Relaxed point defects in Co2TiAl (Fm-3m)

Each is one defect in a periodic cell, named by the atoms that it adds and removes. Nearby atoms may have rearranged, and its site needn't be the most stable one. Unless it was free, the lattice is the bulk crystal's, which may come from another functional.

One Co vacancy (Al16Co31Ti16, net moment 1.8 μB), relaxed in r2SCAN:
63
Lattice="5.8835 -5.8835 5.6913 5.8835 5.8835 5.6913 -5.8835 5.8835 5.6913" pbc="T T T"
Al 0.005 0.005 2.849
Ti 2.875 0.066 2.793
Ti 0.066 2.875 2.793
Al 2.936 2.936 2.849
Co 4.393 -1.451 4.25
Co -1.451 4.393 4.25
Co 1.469 -1.465 4.265
Co -1.465 1.469 4.265
Co 1.471 1.471 4.306
Co 4.407 1.472 4.265
Co 1.472 4.407 4.265
Co 4.432 4.432 4.287
Ti 2.943 -2.938 5.688
Ti 0.001 0.001 5.697
Al 2.942 -0.001 5.684
Ti 5.88 -0.001 5.688
Ti -2.938 2.943 5.688
Al -0.001 2.942 5.684
Ti 2.941 2.941 5.697
Al 5.883 2.947 5.692
Ti -0.001 5.88 5.688
Al 2.947 5.883 5.692
Co 4.424 -1.482 7.11
Co 7.354 -1.437 7.114
Co 1.471 1.471 7.114
Co 4.414 1.471 7.114
Co 7.354 1.471 7.114
Co -1.482 4.424 7.11
Co 1.471 4.414 7.114
Co 4.424 4.424 7.118
Co 7.354 4.378 7.114
Co -1.437 7.354 7.114
Co 1.471 7.354 7.114
Co 4.378 7.354 7.114
Al 2.947 -2.941 8.536
Al -0.001 -0.001 8.544
Ti 2.941 0.001 8.532
Al 5.883 -0.005 8.536
Ti 8.829 -0.001 8.54
Al -2.941 2.947 8.536
Ti 0.001 2.941 8.532
Al 2.942 2.942 8.544
Ti 5.88 2.943 8.54
Al -0.005 5.883 8.536
Ti 2.943 5.88 8.54
Ti -0.001 8.829 8.54
Co 1.471 1.471 9.922
Co 1.472 -1.465 9.964
Co -1.465 1.472 9.964
Co 4.407 1.469 9.964
Co 7.354 1.471 9.96
Co 1.469 4.407 9.964
Co 4.393 4.393 9.978
Co 1.471 7.354 9.96
Al 2.936 0.005 11.379
Ti 0.066 0.066 11.435
Al 0.005 2.936 11.379
Ti 2.875 2.875 11.435
Al 5.878 2.942 11.383
Al 2.942 5.878 11.383
Co 4.401 4.401 12.809
Co 7.354 4.411 12.805
Co 4.411 7.354 12.805

One Ti vacancy (Al16Co32Ti15, net moment 1.1 μB), relaxed in r2SCAN:
63
Lattice="5.8835 -5.8835 5.6913 5.8835 5.8835 5.6913 -5.8835 5.8835 5.6913" pbc="T T T"
Co -0.054 0.054 0.175
Co 1.451 -1.451 1.405
Al -0.016 0.016 2.813
Ti 2.933 -0.002 2.848
Ti -0.071 2.894 2.808
Al 2.94 -2.941 2.857
Al -2.942 2.942 2.85
Co 1.477 -1.478 4.283
Co 4.412 -1.471 4.278
Co -1.469 1.469 4.307
Co 1.452 1.467 4.262
Co 4.407 1.468 4.27
Co -4.424 4.424 4.287
Co -1.468 4.408 4.267
Co 1.447 4.399 4.255
Co 4.413 4.421 4.278
Ti 2.986 -2.986 5.742
Al 5.867 -2.973 5.689
Ti -0.005 0.005 5.704
Al 2.935 0 5.694
Ti 5.882 -0.003 5.69
Ti -2.937 2.937 5.696
Al -0.001 2.944 5.693
Ti 2.933 2.945 5.685
Co 1.474 -1.474 7.117
Co 7.335 -1.479 7.109
Co 4.411 -1.438 7.113
Co -1.467 1.467 7.124
Co 1.466 1.469 7.117
Co 4.411 1.474 7.112
Co 7.349 1.473 7.115
Co -1.473 4.417 7.115
Co 1.479 4.432 7.109
Co 4.425 4.405 7.093
Al 8.815 -2.939 8.535
Ti 2.928 0.002 8.545
Al 5.881 0 8.536
Ti 8.832 0 8.543
Ti 0 2.935 8.543
Al 2.939 2.951 8.535
Ti 5.885 2.951 8.54
Al 0 5.886 8.536
Ti 2.99 5.954 8.499
Al 0.002 -0.002 8.603
Co -1.466 1.466 9.94
Co 1.484 4.436 9.947
Co 1.462 1.47 9.969
Co 4.415 1.476 9.961
Co 7.354 1.471 9.97
Co 4.416 4.431 9.953
Co 1.475 7.351 9.958
Al 2.936 0.001 11.371
Ti 5.886 0.002 11.382
Al 8.857 0.016 11.38
Al 5.883 2.949 11.385
Ti 2.939 2.95 11.376
Al 2.94 5.884 11.384
Al -0.001 8.83 11.371
Co 1.478 1.459 12.784
Co 4.409 1.472 12.803
Co 7.322 1.473 12.804
Co 4.414 4.418 12.809
Ti 5.881 2.955 14.236

One Al vacancy (Al15Co32Ti16, net moment 0.9 μB), relaxed in r2SCAN:
63
Lattice="5.8835 -5.8835 5.6913 5.8835 5.8835 5.6913 -5.8835 5.8835 5.6913" pbc="T T T"
Co 1.432 1.461 1.418
Ti 0.028 2.942 2.858
Co 1.494 -1.451 4.244
Co 1.468 1.46 4.262
Co 4.432 1.451 4.317
Ti 2.94 2.942 5.629
Ti 2.941 -2.94 5.687
Ti 0.006 -0.002 5.685
Al 2.941 -0.005 5.683
Ti 5.889 -0.006 5.698
Al 0 2.946 5.693
Al 2.936 5.882 5.693
Co 4.413 -1.477 7.116
Co -1.472 1.472 7.114
Co 1.473 1.473 7.107
Co 4.412 1.471 7.106
Co -4.398 4.423 7.111
Co -1.471 4.382 7.113
Co 1.463 4.419 7.112
Co 4.41 4.409 7.107
Co 1.501 7.354 7.113
Co 4.411 7.354 7.114
Al 0.008 -0.001 8.533
Ti 2.942 0.003 8.528
Al 5.878 0.004 8.542
Ti 8.824 -0.029 8.55
Al -2.94 2.949 8.534
Ti 0.008 2.941 8.537
Al 2.942 2.94 8.534
Ti 5.88 2.94 8.528
Al 0.004 5.879 8.539
Ti 2.941 5.875 8.537
Al 5.884 5.874 8.533
Ti -2.863 6 8.488
Ti -0.118 8.746 8.488
Al 2.933 8.822 8.534
Co 4.409 1.473 9.925
Co 1.45 10.272 9.936
Co 4.409 -1.468 9.96
Co 7.32 -1.437 9.982
Co -1.47 1.47 9.956
Co 1.482 1.472 9.964
Co 7.35 1.473 9.96
Co -1.468 4.419 9.953
Co 1.495 4.387 9.981
Co 4.411 4.401 9.964
Co 1.463 7.351 9.953
Co 4.412 7.353 9.956
Al 2.944 -0.006 11.372
Ti 5.816 0.067 11.438
Al 0.003 2.94 11.381
Al 5.888 2.938 11.372
Al 2.942 5.879 11.381
Al 0.004 8.825 11.375
Ti 2.939 8.825 11.378
Ti 0.001 11.76 11.376
Ti 3.009 2.873 11.484
Co 1.489 4.394 12.817
Co 7.343 4.397 12.802
Co 4.421 4.451 12.801
Co 1.476 7.353 12.807
Co 2.976 2.907 14.175
Co 4.422 4.415 15.644
